Monoclinic Ni6Ag2SnPb11 from first principles

This crystal was built from Ni3AuSn6 (R-3m; itself a constructed crystal) by replacing 91.7% of the Sn by Pb in an ordered pattern, then replacing Au by Ag.

Method
The DFT code relaxed the cell in r2SCAN, with the DFT code's soft PAW datasets, plane waves to 500 eV, Gaussian smearing of 0.1 eV. A copy was also relaxed with the hybrid HSE06.

Computing times, on virtual CPUs of a shared AMD EPYC server
Method | k-points | One run
r2SCAN | 8×5×3 | 2.9 min on 4 CPUs
r2SCAN+rVV10 | 8×5×3 | 2.9 min on 2 CPUs
HSE06 | 8×5×3 | 2.6 min on 16 CPUs
HSE12 | 8×5×3 | 2.9 min on 16 CPUs
One run is the wall time to compute the 20-atom cell from scratch, at fixed geometry with those k-points, plus any analysis of its bands, orbitals and charges, which differs between methods.

The properties listed below are for a state with no moment on Ni. HSE06 tends to make a metal's bands too wide and its moments too large, so a GGA is often nearer to measurement. The density of states is a broadened average over interpolated bands, and can be 20% or more from the value at the Fermi level itself. The k-mesh alone can make changes of about 3% in the density of states, so its trend here is hardly resolved.

Properties
Method | Formation energy (eV/atom) | Volume per atom (Å³) | Density of states within 0.4 eV of E_F (states/eV per atom)
r2SCAN | 0.088 | 22.36 | 0.48
HSE06 | 0.061 | 22.27 | 0.39

It has no band gap in r2SCAN, and the states at the Fermi level are mainly Pb p and Ni d. It has none in HSE06 or HSE12 either.

Stability
At 0 K, the machine-learned potential MACE-MPA-0 finds no imaginary vibration in a supercell of 80 atoms. In r2SCAN it is unstable against its elements.

Structure
The crystal is monoclinic (Pm). Its primitive cell in POSCAR format:
Ni6Ag2SnPb11
1.0
-2.2159 -3.838 0
-6.7094 3.8737 -0.0128
2.2183 -1.2807 -13.019
Ni Pb Sn Ag
6 11 1 2
Direct
0 0.0064 0.9923
0.5 0.4887 0.9971
0.5 0.0725 0.7132
0 0.5716 0.7085
0 0.4292 0.2934
0.5 0.93 0.2932
0 0.9276 0.7782
0.5 0.4249 0.777
0.5 0.5753 0.2228
0 0.0734 0.2245
0 0.7931 0.3839
0.5 0.2944 0.3833
0.5 0.7073 0.6173
0 0.2061 0.6177
0 0.6408 0.9237
0 0.3534 0.076
0.5 0.8614 0.0739
0.5 0.1431 0.9212
0 0.4999 0.501
0.5 0.001 0.5018